Relaxed point defects in MgZnSeS (Pna21)

Each is one defect in a periodic cell, named by the atoms that it adds and removes. Nearby atoms may have rearranged, and its site needn't be the most stable one. Unless it was free, the lattice is the bulk crystal's, which may come from another functional.

Zn in place of one S atom (Mg12S11Se12Zn13, charge -3, atomic moments summing to 0.4 μB), relaxed in r2SCAN+rVV10:
48
Lattice="-6.8668 0 6.5404 0 -8.0197 6.5404 6.8668 8.0197 6.5404" pbc="T T T"
Se 0.47 1.008 2.392
Zn -0.575 -1.027 3.25
S -0.608 2.963 5.582
S -0.602 -5.114 5.74
Se -0.457 -0.958 5.673
S -3.942 1.071 5.805
S 2.808 1.091 5.812
Se 3.107 4.916 5.786
Zn 0.564 1.174 6.494
Mg -2.808 -0.949 6.631
Zn 4.085 2.904 6.691
Mg 0.56 -3.16 6.779
Se -2.975 -4.953 8.808
Se 0.368 1.033 8.907
Se -2.748 3.03 8.944
S 0.689 5.126 8.897
S -6.34 -2.96 9.04
S -3.09 -0.979 9.045
S 4.299 -1.03 9.111
Se 3.867 2.862 9.083
S 4.063 6.956 9.079
Zn 0.783 -2.595 9.219
Mg -0.543 -4.698 9.591
Zn -4.089 -2.962 9.725
Zn 3.011 -2.954 9.728
Zn 2.846 4.979 9.653
Mg -3.851 -7.057 9.916
Zn -0.881 -1.141 9.907
Mg -4.043 1.07 9.912
Mg 6.227 3.066 9.856
Mg -0.385 3.213 9.886
Mg 2.208 -0.25 10.061
Mg 0.576 -2.858 11.915
Se -3.97 -3.097 12.153
Se 2.952 4.961 12.175
Se -0.441 7.105 12.23
S 2.781 0.923 12.253
Se -0.734 -0.711 12.414
S -0.543 2.999 12.36
Zn 4 2.854 12.882
Zn -6.189 -6.931 13.046
Zn -2.729 -5.019 13.037
Mg 0.596 4.979 13.15
Mg 4.045 -0.944 13.189
Zn 0.627 1.125 13.155
Mg -3.077 -0.959 13.301
Se 0.655 1.045 15.588
Zn -0.368 -1.064 16.281

Zn in place of one Se atom (Mg12S12Se11Zn13, charge +4), relaxed in r2SCAN+rVV10:
48
Lattice="-6.8668 0 6.5404 0 -8.0197 6.5404 6.8668 8.0197 6.5404" pbc="T T T"
Zn -0.865 -1.523 3.403
S -0.584 -4.88 5.625
Se -0.512 -0.856 5.63
Se 2.739 4.632 5.65
S -3.948 1.022 5.763
S 2.883 0.931 5.892
S -0.573 2.946 5.873
Mg 0.589 -2.963 6.584
Zn 0.676 1.112 6.557
Zn 4.079 2.82 6.568
Mg -2.845 -0.953 6.656
Se -2.508 -5.324 8.763
S 4.035 6.886 8.838
Se -2.977 3.017 8.946
S -6.189 -2.89 9.003
S 0.639 -2.829 9
Se 0.48 1.018 8.983
Se 3.93 3.066 8.978
S -2.744 -1.159 9.073
S 3.992 -1.073 9.235
S 0.51 5.164 9.205
Mg 6.325 3.138 9.717
Zn 2.734 5.004 9.745
Zn 2.804 -3.006 9.791
Mg -3.865 -7.192 9.899
Zn -0.499 -1.004 9.867
Mg 2.837 0.964 9.902
Mg -0.596 3.12 9.94
Zn -4.172 -2.625 10.023
Mg -0.565 -4.511 10.12
Mg -3.422 0.88 10.128
Zn -6.153 -6.708 12.127
Se 2.887 5.047 12.179
Se -3.877 -3.114 12.299
Se -0.469 -0.908 12.31
S 2.899 1.039 12.393
S -0.577 2.966 12.398
Se -0.585 7.309 12.484
Mg 3.719 -1.251 12.752
Zn 4.037 3.077 12.808
Zn -2.778 -5.152 13.069
Zn 0.632 1.107 13.114
Mg 0.535 5.005 13.112
Mg 0.472 -3.059 13.313
Mg -2.815 -1.001 13.321
Zn 4.994 0.74 14.063
Se 0.6 0.975 15.617
Zn -0.668 -0.961 16.34

Zn in place of one Se atom (Mg12S12Se11Zn13, charge -2), relaxed in r2SCAN+rVV10:
48
Lattice="-6.8668 0 6.5404 0 -8.0197 6.5404 6.8668 8.0197 6.5404" pbc="T T T"
Zn 0.324 0.789 2.195
Zn -0.466 -1.073 3.271
S -0.64 -4.975 5.559
S -3.979 1.105 5.643
Se 2.937 4.981 5.66
Se -0.6 -1.005 5.812
S -0.582 2.971 5.844
S 2.845 1.052 5.892
Zn 0.564 1.032 6.482
Zn 4.025 2.951 6.51
Mg 0.509 -3.131 6.629
Mg -2.989 -0.875 6.655
Se -2.605 -5.001 8.939
Se 3.92 3.039 8.947
Se -2.918 3.069 8.938
S -6.162 -3.116 9.006
S 4.007 -1.067 9
Se 0.496 0.973 8.975
S 0.578 5.014 9.009
S 4.024 6.831 9.043
S 0.561 -2.821 9.057
S -3.047 -0.926 9.117
Zn -3.945 -3.031 9.715
Zn 2.797 -2.945 9.733
Zn -0.767 -0.987 9.707
Mg 6.346 2.987 9.716
Mg -3.818 -7.109 9.776
Zn 2.78 5.062 9.797
Mg 2.877 0.904 9.869
Mg -0.585 3.075 9.884
Mg -0.05 -5.02 9.961
Mg -4.376 1.189 10.009
Se -0.498 7.089 12.09
Se -3.978 -3.089 12.196
Se -0.533 -0.943 12.182
Se 2.884 4.956 12.247
S 2.882 1.061 12.317
S -0.595 2.943 12.333
Zn -2.821 -5.085 13.021
Zn 0.636 1.055 13.016
Zn 4.106 2.967 13.028
Zn -6.238 -6.739 13.066
Mg 0.564 -3.059 13.122
Mg -2.9 -0.974 13.107
Mg 0.507 5.003 13.135
Mg 4.083 -0.924 13.167
Se 0.607 0.857 15.44
Zn -0.629 -1.142 16.258

Zn in place of one Se atom (Mg12S12Se11Zn13, charge -4), loosely relaxed in r2SCAN+rVV10:
48
Lattice="-6.8668 0 6.5404 0 -8.0197 6.5404 6.8668 8.0197 6.5404" pbc="T T T"
Zn -0.457 0.976 2.078
Mg 1.951 0.928 3.006
Zn -0.222 -1.016 3.285
S -3.817 1.13 5.54
S -0.54 -5.076 5.647
S 2.731 1.108 5.621
Se 3.082 5.137 5.741
Se -0.57 -1.029 5.872
S -0.564 3.05 5.9
Zn 3.94 2.939 6.426
Zn 0.554 1.053 6.477
Mg -3 -0.922 6.577
Mg 0.495 -3.171 6.716
Se 3.951 2.881 8.901
Se -2.869 -4.58 9.025
S -6.359 -3.165 8.957
S 4.054 -1.071 8.956
S -3.032 -0.823 9.042
Se 0.518 0.968 8.977
Se -3.095 2.997 8.954
S 0.546 4.918 8.972
S 0.596 -2.803 9.152
S 4.027 6.594 9.191
Mg -3.09 -7.078 9.696
Zn -4.22 -2.735 9.717
Zn -0.783 -0.987 9.704
Zn 2.856 -2.93 9.827
Mg -0.713 3.023 9.823
Zn 2.744 4.87 9.831
Mg 2.896 0.834 9.934
Mg -0.413 -4.929 9.952
Se -0.352 7.007 11.989
Se -4.027 -2.997 12.22
Se -0.564 -0.915 12.201
S -0.634 2.877 12.274
Se 2.914 4.827 12.281
S 2.94 1.024 12.356
Zn -2.834 -5.011 13.038
Mg 0.672 -2.996 13.088
Mg -2.983 -0.841 13.057
Zn 0.677 1.058 13.058
Mg 0.51 4.902 13.083
Zn 4.234 2.861 13.197
Zn -5.959 -7.004 13.252
Mg 4.557 -0.546 13.541
Se 0.805 0.839 15.455
Zn -0.516 -1.111 16.153
Mg -0.493 2.855 16.333

Zn in place of one Se atom (Mg12S12Se11Zn13, charge +3, atomic moments summing to 0.5 μB), loosely relaxed in r2SCAN+rVV10:
48
Lattice="-6.8668 0 6.5404 0 -8.0197 6.5404 6.8668 8.0197 6.5404" pbc="T T T"
Zn -0.707 -1.457 3.369
Se -0.498 -0.873 5.64
S -0.604 -4.965 5.709
Se 2.821 4.835 5.689
S -4.013 1.04 5.832
S 2.864 1.008 5.845
S -0.599 2.96 5.838
Zn 0.652 1.124 6.517
Zn 4.051 2.909 6.527
Mg 0.588 -3.004 6.562
Mg -2.86 -0.959 6.613
Zn -1.233 -7.216 8.169
Se -2.766 -5.163 8.848
Se 0.473 1.007 8.934
S -6.17 -2.965 8.98
S 0.648 -2.882 8.989
S -2.781 -1.176 9.028
Se -2.989 3.036 8.965
Se 3.952 3.081 8.953
S 4.079 6.99 8.968
S 4.005 -1.069 9.119
S 0.557 5.156 9.123
Zn -4.01 -2.95 9.83
Zn 2.828 -2.95 9.818
Zn -0.531 -1.034 9.769
Mg 2.845 0.952 9.845
Mg 6.335 3.077 9.781
Zn 2.761 4.997 9.769
Mg -4.016 -7.144 9.945
Mg -0.58 3.132 9.878
Mg -0.641 -4.537 10.068
Mg -3.463 0.859 10.078
Se -3.903 -3.113 12.214
Se -0.525 -0.92 12.21
Se 2.904 4.997 12.194
S 2.807 1.075 12.291
S -0.614 2.965 12.32
Se -0.62 7.181 12.35
Zn -6.24 -6.823 12.618
Zn 4.001 2.959 12.861
Mg 3.761 -1.026 13.002
Zn 0.588 1.097 13.022
Zn -2.815 -5.103 13.087
Mg 0.523 4.97 13.074
Mg 0.489 -3.031 13.228
Mg -2.86 -0.982 13.222
Se 0.539 0.951 15.495
Zn -0.657 -0.99 16.328

Zn in place of one Se atom (Mg12S12Se11Zn13, charge -3, atomic moments summing to 0.4 μB), relaxed in r2SCAN+rVV10:
48
Lattice="-6.8668 0 6.5404 0 -8.0197 6.5404 6.8668 8.0197 6.5404" pbc="T T T"
Zn -0.327 0.883 2.016
Zn -0.595 -0.948 3.404
S -0.533 -5.022 5.59
S -3.837 1.12 5.6
S 2.765 1.099 5.641
Se 3.11 5.139 5.735
Se -0.554 -1.025 5.895
S -0.531 3.013 5.884
Zn 3.967 2.947 6.431
Zn 0.596 1.048 6.514
Mg -2.991 -0.937 6.6
Mg 0.545 -3.17 6.702
S 4.045 -1.082 8.949
Se 3.938 2.925 8.906
Se -2.816 -4.777 8.987
S -6.325 -2.952 8.999
Se 0.539 0.945 8.997
Se -3.052 2.993 8.959
S 0.512 4.929 8.96
S 0.585 -2.873 9.146
S -3.013 -0.898 9.059
S 3.908 6.641 9.197
Mg -4.77 0.967 9.587
Mg -3.586 -7.121 9.714
Zn -4.122 -2.86 9.723
Zn -0.751 -1.017 9.721
Mg 6.364 3.026 9.734
Zn 2.855 -2.941 9.825
Zn 2.68 4.859 9.837
Mg 2.929 0.839 9.933
Mg -0.681 3.009 9.851
Mg -0.355 -5.021 9.967
Se -0.312 7.043 11.979
Se -3.973 -3.034 12.216
Se -0.526 -0.921 12.201
S -0.597 2.907 12.304
Se 2.922 4.835 12.282
S 2.974 1.01 12.362
Mg -2.941 -0.858 13.05
Zn 0.707 1.065 13.016
Zn -6.012 -6.88 13.128
Zn -2.788 -5.03 13.054
Mg 0.696 -3.013 13.075
Zn 4.228 2.875 13.107
Mg 0.526 4.947 13.108
Mg 4.584 -0.564 13.531
Se 0.705 0.913 15.439
Zn -0.551 -1.111 16.158

One interstitial Zn atom (Mg24S24Se24Zn25, charge +2), loosely relaxed in r2SCAN+rVV10:
97
Lattice="-6.8668 -8.0197 -6.5404 -6.8668 8.0197 -6.5404 13.7336 0 -6.5404" pbc="T T T"
Se 0.479 0.937 -17.228
Zn 2.715 -3.12 -16.352
Zn -0.644 -1.073 -16.388
Mg -3.953 0.922 -16.341
Mg 2.758 0.903 -16.194
Se 2.931 -3.055 -13.964
Se -0.513 -0.952 -13.956
Se -3.989 -3.076 -13.936
Se -7.476 -0.883 -13.874
S -3.97 1.043 -13.884
Se 2.924 4.911 -13.928
S 2.822 1.046 -13.803
S -0.584 2.95 -13.835
Zn -6.15 1.099 -13.255
Mg -9.937 -1.128 -13.165
Zn 4.042 -5.089 -13.129
Zn 0.575 1.065 -13.104
Zn -2.806 2.946 -13.14
Zn 4.044 2.894 -13.077
Mg 0.542 -3.08 -13.028
Mg -2.876 -0.979 -13.04
Mg 3.952 -0.938 -12.972
Mg 0.537 4.945 -12.982
Zn -8.57 0.919 -11.561
Se 0.526 -7.078 -10.664
Se -2.905 -4.972 -10.674
Se 3.956 -4.953 -10.693
S -9.657 -0.978 -10.659
Se 0.52 0.944 -10.671
Se 7.396 0.938 -10.671
Se -6.306 0.96 -10.681
Se -9.721 2.944 -10.723
Se -2.919 3.044 -10.698
Se 3.939 3.058 -10.655
S -6.269 -2.963 -10.589
S 7.458 -2.965 -10.575
S 0.605 -2.939 -10.589
S -2.844 -1.091 -10.6
S 4.037 -1.078 -10.552
S 7.435 5.069 -10.588
S 4.018 6.923 -10.591
S 0.575 5.091 -10.535
Zn -4.031 -2.962 -9.893
Zn 2.825 -2.958 -9.851
Zn -0.603 -1.073 -9.889
Zn -4.049 5.058 -9.913
Mg -0.523 -4.937 -9.792
Zn 9.592 -2.789 -9.756
Zn 6.26 -1.065 -9.826
Mg 9.769 0.938 -9.752
Mg -0.541 3.069 -9.76
Zn 2.807 5.065 -9.834
Zn -0.614 6.978 -9.846
Mg -7.388 -4.968 -9.745
Mg 6.301 -4.951 -9.727
Zn -7.424 -1.181 -9.749
Mg -3.846 0.917 -9.726
Mg 2.889 0.92 -9.738
Mg 6.306 3.054 -9.733
Mg -7.346 3.158 -9.68
Se -4.043 4.786 -7.47
Se -3.988 -3.058 -7.431
Se 2.908 -3.084 -7.409
Se 6.359 -0.959 -7.39
Se -7.409 -0.946 -7.374
Se -0.529 -0.933 -7.438
Se -7.381 7.061 -7.418
S -4.026 -6.999 -7.3
S -7.464 -5.087 -7.314
S -0.59 -5.078 -7.319
S -4.037 1.011 -7.313
S 2.852 1.048 -7.3
S 9.701 1.063 -7.309
S -7.486 2.901 -7.29
S -0.591 2.941 -7.321
S 6.267 2.946 -7.295
Zn -2.861 -5.04 -6.73
Zn -6.285 -6.961 -6.587
Zn -6.249 1.061 -6.562
Zn 0.631 1.064 -6.613
Zn 7.463 1.066 -6.581
Zn -2.793 2.859 -6.617
Zn 4.031 2.934 -6.586
Mg -6.352 -3.098 -6.474
Mg 0.54 -3.043 -6.514
Mg -2.872 -0.963 -6.484
Mg 3.981 -0.954 -6.481
Mg 10.839 -0.94 -6.492
Mg -6.386 4.913 -6.48
Mg 0.508 4.952 -6.494
Se 0.529 0.947 -4.16
Se -2.882 3.067 -4.167
S 0.589 -2.926 -4.074
S -2.827 -1.089 -4.038
S 4.028 -1.081 -4.023
Zn -0.58 -1.041 -3.321
Mg 2.894 0.922 -3.232
